Relaxed structures: MgZn3Po4

In MgZn3Po4, every Po atom was replaced by S, Se or Te. Each began in the structure of MgZn3Po4, and the atoms and the lattice relaxed within its symmetry.

MgZn3Po4 (P-43m), relaxed in r2SCAN+SOC:
{"group": "P-43m", "cell": {"a": 6.439}, "sites": [["Mg", "1a", 0, 0, 0], ["Po", "4e", 0.2568, 0.2568, 0.2568], ["Zn", "3c", 0, 0.5, 0.5]]}

MgZn3Po4 (P-43m), relaxed in HISS:
{"group": "P-43m", "cell": {"a": 6.395}, "sites": [["Mg", "1a", 0, 0, 0], ["Po", "4e", 0.2567, 0.2567, 0.2567], ["Zn", "3c", 0, 0.5, 0.5]]}

MgZn3S4 (P-43m), relaxed in HSE06:
{"group": "P-43m", "cell": {"a": 5.485}, "sites": [["Mg", "1a", 0, 0, 0], ["S", "4e", 0.2555, 0.2555, 0.2555], ["Zn", "3c", 0, 0.5, 0.5]]}

MgZn3S4 (P-43m), relaxed in r2SCAN+SOC:
{"group": "P-43m", "cell": {"a": 5.458}, "sites": [["Mg", "1a", 0, 0, 0], ["S", "4e", 0.2563, 0.2563, 0.2563], ["Zn", "3c", 0, 0.5, 0.5]]}

MgZn3S4 (P-43m), relaxed in HISS:
{"group": "P-43m", "cell": {"a": 5.455}, "sites": [["Mg", "1a", 0, 0, 0], ["S", "4e", 0.256, 0.256, 0.256], ["Zn", "3c", 0, 0.5, 0.5]]}

MgZn3Se4 (P-43m), relaxed in HSE06:
{"group": "P-43m", "cell": {"a": 5.765}, "sites": [["Mg", "1a", 0, 0, 0], ["Se", "4e", 0.2557, 0.2557, 0.2557], ["Zn", "3c", 0, 0.5, 0.5]]}

MgZn3Se4 (P-43m), relaxed in r2SCAN+SOC:
{"group": "P-43m", "cell": {"a": 5.737}, "sites": [["Mg", "1a", 0, 0, 0], ["Se", "4e", 0.2562, 0.2562, 0.2562], ["Zn", "3c", 0, 0.5, 0.5]]}

MgZn3Se4 (P-43m), relaxed in HISS:
{"group": "P-43m", "cell": {"a": 5.732}, "sites": [["Mg", "1a", 0, 0, 0], ["Se", "4e", 0.2561, 0.2561, 0.2561], ["Zn", "3c", 0, 0.5, 0.5]]}

MgZn3Te4 (P-43m), relaxed in HSE06:
{"group": "P-43m", "cell": {"a": 6.227}, "sites": [["Mg", "1a", 0, 0, 0], ["Te", "4e", 0.2565, 0.2565, 0.2565], ["Zn", "3c", 0, 0.5, 0.5]]}

MgZn3Te4 (P-43m), relaxed in r2SCAN+SOC:
{"group": "P-43m", "cell": {"a": 6.205}, "sites": [["Mg", "1a", 0, 0, 0], ["Te", "4e", 0.257, 0.257, 0.257], ["Zn", "3c", 0, 0.5, 0.5]]}

MgZn3Te4 (P-43m), relaxed in HISS:
{"group": "P-43m", "cell": {"a": 6.195}, "sites": [["Mg", "1a", 0, 0, 0], ["Te", "4e", 0.257, 0.257, 0.257], ["Zn", "3c", 0, 0.5, 0.5]]}

MgZn3Se4 (P-43m), held on the lattice of MgZn3Po4, relaxed in HSE06:
{"group": "P-43m", "cell": {"a": 6.431}, "sites": [["Mg", "1a", 0, 0, 0], ["Se", "4e", 0.2557, 0.2557, 0.2557], ["Zn", "3c", 0, 0.5, 0.5]]}

MgZn3Se4 (P-43m), held on the lattice of MgZn3Po4, relaxed in PBEsol:
{"group": "P-43m", "cell": {"a": 6.374}, "sites": [["Mg", "1a", 0, 0, 0], ["Se", "4e", 0.2575, 0.2575, 0.2575], ["Zn", "3c", 0, 0.5, 0.5]]}

MgZn3Se4 (P-43m), held on the lattice of MgZn3Po4, relaxed in r2SCAN:
{"group": "P-43m", "cell": {"a": 6.412}, "sites": [["Mg", "1a", 0, 0, 0], ["Se", "4e", 0.2564, 0.2564, 0.2564], ["Zn", "3c", 0, 0.5, 0.5]]}

MgZn3Se4 (P-43m), held on the lattice of MgZn3Po4, relaxed in r2SCAN+SOC:
{"group": "P-43m", "cell": {"a": 6.439}, "sites": [["Mg", "1a", 0, 0, 0], ["Se", "4e", 0.2563, 0.2563, 0.2563], ["Zn", "3c", 0, 0.5, 0.5]]}

MgZn3Se4 (P-43m), held on the lattice of MgZn3Po4, relaxed in HISS:
{"group": "P-43m", "cell": {"a": 6.395}, "sites": [["Mg", "1a", 0, 0, 0], ["Se", "4e", 0.2566, 0.2566, 0.2566], ["Zn", "3c", 0, 0.5, 0.5]]}
